Relaxed structures from a DFT study of F2 adsorbed on Mo(110), with half a layer of O in threefold hollows (2×1)

They can include metastable forms and reference structures, such as a clean host or a free molecule. Learned potentials proposed many of the starting structures, and made any amorphous part.

A slab (F2Mo64O8), relaxed in r2SCAN+rVV10 with the first 32 atoms held:
74
Lattice="10.8912 0 0 -3.6304 10.2683 0 0 0 25" pbc="T T F"
Mo 0.908 1.284 5
Mo 3.63 1.284 5
Mo 6.353 1.284 5
Mo 9.076 1.284 5
Mo 0 3.851 5
Mo 2.723 3.851 5
Mo 5.446 3.851 5
Mo 8.168 3.851 5
Mo -0.908 6.418 5
Mo 1.815 6.418 5
Mo 4.538 6.418 5
Mo 7.261 6.418 5
Mo -1.815 8.985 5
Mo 0.908 8.985 5
Mo 3.63 8.985 5
Mo 6.353 8.985 5
Mo 0 0 7.223
Mo 2.723 0 7.223
Mo 5.446 0 7.223
Mo 8.168 0 7.223
Mo -0.908 2.567 7.223
Mo 1.815 2.567 7.223
Mo 4.538 2.567 7.223
Mo 7.261 2.567 7.223
Mo -1.815 5.134 7.223
Mo 0.908 5.134 7.223
Mo 3.63 5.134 7.223
Mo 6.353 5.134 7.223
Mo -2.723 7.701 7.223
Mo 0 7.701 7.223
Mo 2.723 7.701 7.223
Mo 5.446 7.701 7.223
Mo 3.609 1.3 9.426
Mo 9.063 1.298 9.443
Mo 2.7 3.868 9.428
Mo 8.152 3.868 9.425
Mo 1.797 6.431 9.416
Mo 7.243 6.435 9.44
Mo 0.891 8.996 9.419
Mo 0.89 1.296 9.503
Mo 6.344 1.293 9.472
Mo -0.006 3.864 9.48
Mo 5.436 3.859 9.479
Mo -0.915 6.427 9.482
Mo 4.525 6.415 9.47
Mo -1.834 8.997 9.5
Mo 3.622 8.985 9.464
Mo 6.338 8.998 9.456
Mo 5.335 0.09 11.615
Mo 4.41 2.649 11.635
Mo 3.524 5.244 11.623
Mo 8.973 5.202 11.636
Mo 2.635 7.806 11.61
Mo 8.128 0.009 11.678
Mo 10.789 0.056 11.691
Mo 1.823 2.527 11.688
Mo 7.238 2.583 11.669
Mo 9.842 2.644 11.653
Mo 0.928 5.094 11.69
Mo 6.358 5.129 11.692
Mo 0.027 7.668 11.68
Mo 5.429 7.702 11.694
Mo 8.098 7.745 11.662
Mo -0.896 10.235 11.679
O 1.385 0.916 12.834
O 6.723 0.965 12.793
O 0.411 3.487 12.811
O 5.81 3.508 12.8
O -0.507 6.037 12.803
O 4.942 6.05 12.819
O -1.34 8.604 12.817
O 4.019 8.634 12.819
F 9.601 0.969 13.173
F 6.901 8.548 13.191

A slab (F2Mo64O8), relaxed in r2SCAN+rVV10 with the first 32 atoms held:
74
Lattice="10.8912 0 0 -3.6304 10.2683 0 0 0 25" pbc="T T F"
Mo 0.908 1.284 5
Mo 3.63 1.284 5
Mo 6.353 1.284 5
Mo 9.076 1.284 5
Mo 0 3.851 5
Mo 2.723 3.851 5
Mo 5.446 3.851 5
Mo 8.168 3.851 5
Mo -0.908 6.418 5
Mo 1.815 6.418 5
Mo 4.538 6.418 5
Mo 7.261 6.418 5
Mo -1.815 8.985 5
Mo 0.908 8.985 5
Mo 3.63 8.985 5
Mo 6.353 8.985 5
Mo 0 0 7.223
Mo 2.723 0 7.223
Mo 5.446 0 7.223
Mo 8.168 0 7.223
Mo -0.908 2.567 7.223
Mo 1.815 2.567 7.223
Mo 4.538 2.567 7.223
Mo 7.261 2.567 7.223
Mo -1.815 5.134 7.223
Mo 0.908 5.134 7.223
Mo 3.63 5.134 7.223
Mo 6.353 5.134 7.223
Mo -2.723 7.701 7.223
Mo 0 7.701 7.223
Mo 2.723 7.701 7.223
Mo 5.446 7.701 7.223
Mo 3.606 1.303 9.431
Mo 9.044 1.304 9.422
Mo 2.716 3.874 9.448
Mo 8.152 3.871 9.431
Mo 1.792 6.431 9.416
Mo 7.241 6.43 9.424
Mo 0.893 1.302 9.486
Mo 6.333 1.304 9.477
Mo -0.006 3.86 9.479
Mo 5.444 3.863 9.491
Mo -0.916 6.423 9.451
Mo 4.538 6.412 9.464
Mo -1.83 8.988 9.5
Mo 0.902 8.992 9.457
Mo 3.621 8.995 9.488
Mo 6.351 8.998 9.457
Mo 9.867 2.604 11.634
Mo 3.495 5.258 11.594
Mo 8.952 5.293 11.618
Mo 2.659 0.02 11.664
Mo 8.118 0.009 11.662
Mo 5.233 0.094 11.686
Mo 10.706 0.144 11.666
Mo 1.805 2.545 11.696
Mo 4.427 2.602 11.65
Mo 7.255 2.556 11.693
Mo 0.934 5.109 11.686
Mo 6.375 5.119 11.687
Mo 0.027 7.71 11.717
Mo 2.719 7.718 11.658
Mo 5.452 7.727 11.672
Mo 8.141 7.726 11.667
O 1.297 0.955 12.834
O 6.766 0.958 12.812
O 0.338 3.489 12.791
O 5.786 3.513 12.795
O -0.465 6.039 12.81
O -1.377 8.666 12.821
O 1.416 8.67 12.845
O 4.112 8.651 12.821
F 5.071 6.022 13.094
F 6.892 8.599 13.126

A slab (F2Mo64O8), relaxed in r2SCAN+rVV10 with the first 32 atoms held:
74
Lattice="10.8912 0 0 -3.6304 10.2683 0 0 0 25" pbc="T T F"
Mo 0.908 1.284 5
Mo 3.63 1.284 5
Mo 6.353 1.284 5
Mo 9.076 1.284 5
Mo 0 3.851 5
Mo 2.723 3.851 5
Mo 5.446 3.851 5
Mo 8.168 3.851 5
Mo -0.908 6.418 5
Mo 1.815 6.418 5
Mo 4.538 6.418 5
Mo 7.261 6.418 5
Mo -1.815 8.985 5
Mo 0.908 8.985 5
Mo 3.63 8.985 5
Mo 6.353 8.985 5
Mo 0 0 7.223
Mo 2.723 0 7.223
Mo 5.446 0 7.223
Mo 8.168 0 7.223
Mo -0.908 2.567 7.223
Mo 1.815 2.567 7.223
Mo 4.538 2.567 7.223
Mo 7.261 2.567 7.223
Mo -1.815 5.134 7.223
Mo 0.908 5.134 7.223
Mo 3.63 5.134 7.223
Mo 6.353 5.134 7.223
Mo -2.723 7.701 7.223
Mo 0 7.701 7.223
Mo 2.723 7.701 7.223
Mo 5.446 7.701 7.223
Mo 3.613 1.301 9.44
Mo 9.058 1.298 9.416
Mo 8.152 3.862 9.419
Mo 1.802 6.433 9.443
Mo 7.24 6.434 9.426
Mo 0.891 9.002 9.425
Mo 6.33 9.003 9.428
Mo 0.894 1.281 9.47
Mo 6.346 1.294 9.482
Mo -0.008 3.851 9.465
Mo 2.707 3.864 9.456
Mo 5.427 3.863 9.499
Mo -0.917 6.427 9.472
Mo 4.521 6.431 9.503
Mo -1.825 8.994 9.478
Mo 3.625 8.999 9.48
Mo 5.344 0.065 11.636
Mo 10.785 0.109 11.624
Mo 9.895 2.671 11.61
Mo 8.965 5.226 11.614
Mo 8.04 7.785 11.634
Mo 7.288 2.534 11.68
Mo 1.799 2.568 11.694
Mo 4.468 2.615 11.663
Mo 0.866 5.143 11.677
Mo 6.366 5.102 11.679
Mo 3.529 5.188 11.689
Mo -0.024 7.718 11.669
Mo 5.453 7.661 11.689
Mo 2.579 7.782 11.655
Mo 4.558 10.229 11.69
Mo -0.903 10.264 11.691
O 1.312 0.915 12.819
O 6.751 0.903 12.803
O 0.388 3.5 12.818
O 5.922 3.472 12.817
O 5.014 6.049 12.833
O -0.538 6.099 12.793
O -1.451 8.643 12.8
O 4.042 8.622 12.812
F 3.269 3.411 13.194
F 2.344 6.109 13.169

A slab (F2Mo64O8), relaxed in r2SCAN+rVV10 with the first 32 atoms held:
74
Lattice="10.8912 0 0 -3.6304 10.2683 0 0 0 25" pbc="T T F"
Mo 0.908 1.284 5
Mo 3.63 1.284 5
Mo 6.353 1.284 5
Mo 9.076 1.284 5
Mo 0 3.851 5
Mo 2.723 3.851 5
Mo 5.446 3.851 5
Mo 8.168 3.851 5
Mo -0.908 6.418 5
Mo 1.815 6.418 5
Mo 4.538 6.418 5
Mo 7.261 6.418 5
Mo -1.815 8.985 5
Mo 0.908 8.985 5
Mo 3.63 8.985 5
Mo 6.353 8.985 5
Mo 0 0 7.223
Mo 2.723 0 7.223
Mo 5.446 0 7.223
Mo 8.168 0 7.223
Mo -0.908 2.567 7.223
Mo 1.815 2.567 7.223
Mo 4.538 2.567 7.223
Mo 7.261 2.567 7.223
Mo -1.815 5.134 7.223
Mo 0.908 5.134 7.223
Mo 3.63 5.134 7.223
Mo 6.353 5.134 7.223
Mo -2.723 7.701 7.223
Mo 0 7.701 7.223
Mo 2.723 7.701 7.223
Mo 5.446 7.701 7.223
Mo 3.608 1.301 9.428
Mo 9.059 1.3 9.424
Mo 2.705 3.864 9.416
Mo 8.151 3.869 9.44
Mo 1.8 6.429 9.419
Mo 0.887 9.001 9.425
Mo 6.341 9 9.444
Mo 0.901 1.297 9.481
Mo 6.344 1.292 9.479
Mo 5.432 3.848 9.47
Mo -0.007 3.861 9.482
Mo -0.926 6.429 9.499
Mo 4.53 6.418 9.465
Mo 7.245 6.43 9.455
Mo -1.832 8.997 9.503
Mo 3.621 8.994 9.472
Mo 5.318 0.081 11.635
Mo 9.882 2.631 11.635
Mo 4.431 2.678 11.623
Mo 3.543 5.237 11.611
Mo 2.613 7.794 11.614
Mo 8.145 0.016 11.669
Mo 10.746 0.083 11.656
Mo 1.835 2.528 11.69
Mo 7.266 2.563 11.691
Mo 0.936 5.101 11.681
Mo 6.339 5.136 11.695
Mo 9.007 5.181 11.663
Mo 0.013 7.669 11.678
Mo 5.405 7.709 11.676
Mo 8.069 7.752 11.688
Mo -0.899 10.228 11.689
O 1.322 0.92 12.813
O 6.718 0.942 12.799
O 0.398 3.47 12.804
O 5.85 3.482 12.819
O -0.431 6.039 12.817
O 4.927 6.067 12.818
O -1.34 8.616 12.832
O 4.003 8.666 12.793
F 7.805 5.971 13.195
F 6.884 8.677 13.167

A slab (F2Mo64O8), relaxed in r2SCAN+rVV10 with the first 32 atoms held:
74
Lattice="10.8912 0 0 -3.6304 10.2683 0 0 0 25" pbc="T T F"
Mo 0.908 1.284 5
Mo 3.63 1.284 5
Mo 6.353 1.284 5
Mo 9.076 1.284 5
Mo 0 3.851 5
Mo 2.723 3.851 5
Mo 5.446 3.851 5
Mo 8.168 3.851 5
Mo -0.908 6.418 5
Mo 1.815 6.418 5
Mo 4.538 6.418 5
Mo 7.261 6.418 5
Mo -1.815 8.985 5
Mo 0.908 8.985 5
Mo 3.63 8.985 5
Mo 6.353 8.985 5
Mo 0 0 7.223
Mo 2.723 0 7.223
Mo 5.446 0 7.223
Mo 8.168 0 7.223
Mo -0.908 2.567 7.223
Mo 1.815 2.567 7.223
Mo 4.538 2.567 7.223
Mo 7.261 2.567 7.223
Mo -1.815 5.134 7.223
Mo 0.908 5.134 7.223
Mo 3.63 5.134 7.223
Mo 6.353 5.134 7.223
Mo -2.723 7.701 7.223
Mo 0 7.701 7.223
Mo 2.723 7.701 7.223
Mo 5.446 7.701 7.223
Mo 3.614 1.301 9.424
Mo 9.054 1.301 9.428
Mo 2.705 3.868 9.44
Mo 8.151 3.865 9.416
Mo 7.245 6.429 9.419
Mo 0.895 8.999 9.443
Mo 6.332 9.002 9.426
Mo 0.898 1.292 9.479
Mo 6.348 1.297 9.48
Mo -0.013 3.848 9.47
Mo 5.438 3.86 9.482
Mo -0.916 6.418 9.464
Mo 1.8 6.431 9.456
Mo 4.519 6.429 9.499
Mo -1.824 8.994 9.472
Mo 3.613 8.997 9.503
Mo 10.764 0.081 11.635
Mo 4.436 2.631 11.636
Mo 9.878 2.677 11.623
Mo 8.988 5.238 11.61
Mo 8.058 7.792 11.614
Mo 2.7 0.016 11.669
Mo 5.303 0.081 11.653
Mo 7.282 2.527 11.69
Mo 1.821 2.562 11.691
Mo 0.892 5.135 11.694
Mo 6.381 5.1 11.68
Mo 3.56 5.179 11.663
Mo -0.04 7.71 11.678
Mo 5.457 7.668 11.679
Mo 2.622 7.755 11.69
Mo 4.547 10.228 11.688
O 1.272 0.941 12.799
O 6.766 0.92 12.812
O 0.405 3.482 12.819
O 5.845 3.469 12.803
O 5.014 6.038 12.818
O -0.518 6.067 12.819
O 4.107 8.616 12.834
O -1.445 8.666 12.793
F 2.361 5.975 13.193
F 1.434 8.672 13.17

A slab (F2Mo64O8), relaxed in r2SCAN+rVV10 with the first 32 atoms held:
74
Lattice="10.8912 0 0 -3.6304 10.2683 0 0 0 25" pbc="T T F"
Mo 0.908 1.284 5
Mo 3.63 1.284 5
Mo 6.353 1.284 5
Mo 9.076 1.284 5
Mo 0 3.851 5
Mo 2.723 3.851 5
Mo 5.446 3.851 5
Mo 8.168 3.851 5
Mo -0.908 6.418 5
Mo 1.815 6.418 5
Mo 4.538 6.418 5
Mo 7.261 6.418 5
Mo -1.815 8.985 5
Mo 0.908 8.985 5
Mo 3.63 8.985 5
Mo 6.353 8.985 5
Mo 0 0 7.223
Mo 2.723 0 7.223
Mo 5.446 0 7.223
Mo 8.168 0 7.223
Mo -0.908 2.567 7.223
Mo 1.815 2.567 7.223
Mo 4.538 2.567 7.223
Mo 7.261 2.567 7.223
Mo -1.815 5.134 7.223
Mo 0.908 5.134 7.223
Mo 3.63 5.134 7.223
Mo 6.353 5.134 7.223
Mo -2.723 7.701 7.223
Mo 0 7.701 7.223
Mo 2.723 7.701 7.223
Mo 5.446 7.701 7.223
Mo 3.616 1.296 9.423
Mo 9.057 1.294 9.403
Mo 2.705 3.858 9.407
Mo 8.157 3.872 9.447
Mo 1.802 6.425 9.399
Mo 0.899 8.99 9.423
Mo 0.903 1.303 9.464
Mo 6.352 1.291 9.47
Mo -0.005 3.862 9.477
Mo 5.438 3.852 9.47
Mo -0.916 6.436 9.492
Mo 4.542 6.426 9.49
Mo 7.215 6.435 9.455
Mo -1.821 8.992 9.498
Mo 3.64 8.982 9.461
Mo 6.343 8.975 9.504
Mo 8.158 0.001 11.644
Mo 5.334 0.077 11.614
Mo 10.739 0.204 11.62
Mo 4.438 2.627 11.611
Mo 9.914 2.604 11.64
Mo 3.513 5.224 11.571
Mo 8.977 5.264 11.645
Mo 2.695 7.764 11.607
Mo 1.855 2.532 11.673
Mo 7.294 2.526 11.666
Mo 0.938 5.089 11.674
Mo 6.345 5.088 11.738
Mo 0.074 7.67 11.667
Mo 8.053 7.677 11.723
Mo -0.876 10.216 11.677
Mo 5.568 7.499 12.473
O 1.397 0.938 12.802
O 6.747 0.929 12.783
O 5.865 3.417 12.784
O 0.387 3.479 12.798
O -0.457 6.049 12.796
O -1.352 8.569 12.771
O 3.933 8.725 12.797
O 4.825 5.727 12.942
F 7.043 8.98 13.116
F 5.738 7.447 14.344

A slab (F2Mo64O8), relaxed in rev-vdW-DF2 with the first 32 atoms held:
74
Lattice="10.9054 0 0 -3.6351 10.2817 0 0 0 25.0325" pbc="T T F"
Mo 0.909 1.286 5.006
Mo 3.635 1.286 5.006
Mo 6.361 1.286 5.006
Mo 9.088 1.286 5.006
Mo 0 3.856 5.006
Mo 2.727 3.856 5.006
Mo 5.453 3.856 5.006
Mo 8.179 3.856 5.006
Mo -0.909 6.426 5.006
Mo 1.817 6.426 5.006
Mo 4.544 6.426 5.006
Mo 7.27 6.426 5.006
Mo -1.817 8.997 5.006
Mo 0.909 8.997 5.006
Mo 3.635 8.997 5.006
Mo 6.361 8.997 5.006
Mo 0 0 7.232
Mo 2.727 0 7.232
Mo 5.453 0 7.232
Mo 8.179 0 7.232
Mo -0.909 2.57 7.232
Mo 1.817 2.57 7.232
Mo 4.544 2.57 7.232
Mo 7.27 2.57 7.232
Mo -1.817 5.141 7.232
Mo 0.909 5.141 7.232
Mo 3.635 5.141 7.232
Mo 6.361 5.141 7.232
Mo -2.727 7.711 7.232
Mo 0 7.711 7.232
Mo 2.727 7.711 7.232
Mo 5.453 7.711 7.232
Mo 3.612 1.301 9.442
Mo 9.07 1.304 9.437
Mo 8.156 3.869 9.426
Mo 1.794 6.442 9.442
Mo 7.252 6.444 9.437
Mo 6.338 9.01 9.426
Mo 0.894 1.288 9.478
Mo 6.347 1.301 9.498
Mo -0.009 3.864 9.489
Mo 2.72 3.874 9.469
Mo 5.436 3.866 9.511
Mo -0.924 6.429 9.478
Mo 4.53 6.442 9.498
Mo -1.826 9.005 9.488
Mo 0.902 9.015 9.469
Mo 3.619 9.007 9.511
Mo 10.786 0.102 11.632
Mo 9.885 2.682 11.639
Mo 8.968 5.243 11.632
Mo 8.068 7.823 11.639
Mo 2.673 0.017 11.681
Mo 5.301 0.158 11.692
Mo 7.291 2.55 11.688
Mo 1.781 2.578 11.695
Mo 4.472 2.565 11.687
Mo 6.373 5.109 11.694
Mo 0.855 5.157 11.681
Mo 3.483 5.299 11.692
Mo -0.037 7.718 11.695
Mo 2.654 7.706 11.687
Mo 5.473 7.69 11.688
Mo 4.555 10.25 11.694
O 1.288 0.934 12.843
O 6.819 0.927 12.846
O 0.383 3.527 12.828
O 5.903 3.478 12.828
O -0.53 6.075 12.843
O 5.001 6.068 12.846
O 4.085 8.619 12.828
O -1.435 8.668 12.828
F 3.271 3.474 13.17
F 1.452 8.612 13.17

A slab (F2Mo64O8), relaxed in vdW-DF2 with the first 32 atoms held:
74
Lattice="11.1831 0 0 -3.7277 10.5435 0 0 0 25.67" pbc="T T F"
Mo 0.932 1.318 5.134
Mo 3.727 1.318 5.134
Mo 6.523 1.318 5.134
Mo 9.319 1.318 5.134
Mo 0 3.954 5.134
Mo 2.796 3.954 5.134
Mo 5.592 3.954 5.134
Mo 8.387 3.954 5.134
Mo -0.932 6.59 5.134
Mo 1.864 6.59 5.134
Mo 4.66 6.59 5.134
Mo 7.456 6.59 5.134
Mo -1.864 9.226 5.134
Mo 0.932 9.226 5.134
Mo 3.727 9.226 5.134
Mo 6.523 9.226 5.134
Mo 0 0 7.417
Mo 2.796 0 7.417
Mo 5.592 0 7.417
Mo 8.387 0 7.417
Mo -0.932 2.636 7.417
Mo 1.864 2.636 7.417
Mo 4.66 2.636 7.417
Mo 7.456 2.636 7.417
Mo -1.864 5.272 7.417
Mo 0.932 5.272 7.417
Mo 3.727 5.272 7.417
Mo 6.523 5.272 7.417
Mo -2.796 7.907 7.417
Mo 0 7.907 7.417
Mo 2.796 7.907 7.417
Mo 5.592 7.907 7.417
Mo 0.921 1.323 9.723
Mo 3.704 1.333 9.681
Mo 6.51 1.335 9.744
Mo 9.301 1.338 9.676
Mo -0.006 3.964 9.731
Mo 2.792 3.974 9.716
Mo 8.364 3.968 9.665
Mo -0.943 6.595 9.723
Mo 1.84 6.605 9.681
Mo 4.646 6.607 9.744
Mo 7.438 6.61 9.676
Mo -1.87 9.236 9.731
Mo 0.928 9.245 9.716
Mo 6.5 9.24 9.665
Mo 5.579 3.964 9.755
Mo 3.715 9.236 9.755
Mo 11.041 0.099 11.927
Mo 10.123 2.747 11.935
Mo 9.177 5.37 11.927
Mo 8.259 8.019 11.935
Mo 2.75 0.007 11.982
Mo 5.41 0.183 11.999
Mo 1.833 2.624 11.989
Mo 4.578 2.611 11.989
Mo 7.501 2.602 11.99
Mo 6.554 5.226 11.996
Mo 0.886 5.278 11.982
Mo 3.546 5.456 11.999
Mo -0.03 7.896 11.989
Mo 2.714 7.883 11.989
Mo 5.638 7.874 11.99
Mo 4.69 10.498 11.996
O 1.309 0.94 13.141
O 7.001 0.939 13.145
O 0.388 3.604 13.123
O 6.059 3.554 13.12
O -0.555 6.211 13.141
O 5.137 6.211 13.145
O 4.194 8.825 13.12
O -1.476 8.875 13.123
F 3.366 3.586 13.494
F 1.501 8.856 13.494

A slab (F2Mo64O8), relaxed in RPBE with the first 32 atoms held:
74
Lattice="10.9969 0 0 -3.6656 10.3679 0 0 0 25.2425" pbc="T T F"
Mo 0.917 1.297 5.048
Mo 3.665 1.297 5.048
Mo 6.415 1.297 5.048
Mo 9.164 1.297 5.048
Mo 0 3.888 5.048
Mo 2.749 3.888 5.048
Mo 5.499 3.888 5.048
Mo 8.247 3.888 5.048
Mo -0.917 6.48 5.048
Mo 1.833 6.48 5.048
Mo 4.582 6.48 5.048
Mo 7.331 6.48 5.048
Mo -1.833 9.072 5.048
Mo 0.917 9.072 5.048
Mo 3.665 9.072 5.048
Mo 6.415 9.072 5.048
Mo 0 0 7.293
Mo 2.749 0 7.293
Mo 5.499 0 7.293
Mo 8.247 0 7.293
Mo -0.917 2.592 7.293
Mo 1.833 2.592 7.293
Mo 4.582 2.592 7.293
Mo 7.331 2.592 7.293
Mo -1.833 5.184 7.293
Mo 0.917 5.184 7.293
Mo 3.665 5.184 7.293
Mo 6.415 5.184 7.293
Mo -2.749 7.776 7.293
Mo 0 7.776 7.293
Mo 2.749 7.776 7.293
Mo 5.499 7.776 7.293
Mo 3.641 1.312 9.525
Mo 9.146 1.316 9.515
Mo 8.224 3.901 9.506
Mo 1.808 6.496 9.525
Mo 7.313 6.5 9.515
Mo 6.391 9.085 9.506
Mo 0.901 1.298 9.557
Mo 6.401 1.313 9.579
Mo -0.006 3.896 9.569
Mo 2.744 3.905 9.555
Mo 5.485 3.897 9.592
Mo -0.931 6.482 9.557
Mo 4.568 6.497 9.579
Mo -1.839 9.08 9.569
Mo 0.911 9.089 9.554
Mo 3.652 9.081 9.592
Mo 10.88 0.105 11.717
Mo 9.972 2.703 11.729
Mo 9.047 5.289 11.717
Mo 8.139 7.888 11.728
Mo 2.695 0.003 11.781
Mo 5.352 0.177 11.779
Mo 1.798 2.587 11.8
Mo 4.509 2.578 11.795
Mo 7.354 2.572 11.784
Mo 6.43 5.148 11.79
Mo 0.862 5.187 11.781
Mo 3.519 5.361 11.779
Mo -0.035 7.771 11.8
Mo 2.676 7.761 11.795
Mo 5.521 7.756 11.784
Mo 4.597 10.332 11.79
O 1.301 0.923 12.95
O 6.885 0.933 12.949
O 0.384 3.542 12.936
O 5.963 3.507 12.935
O -0.532 6.107 12.95
O 5.052 6.117 12.949
O -1.448 8.726 12.936
O 4.13 8.691 12.935
F 3.297 3.42 13.317
F 1.464 8.602 13.317
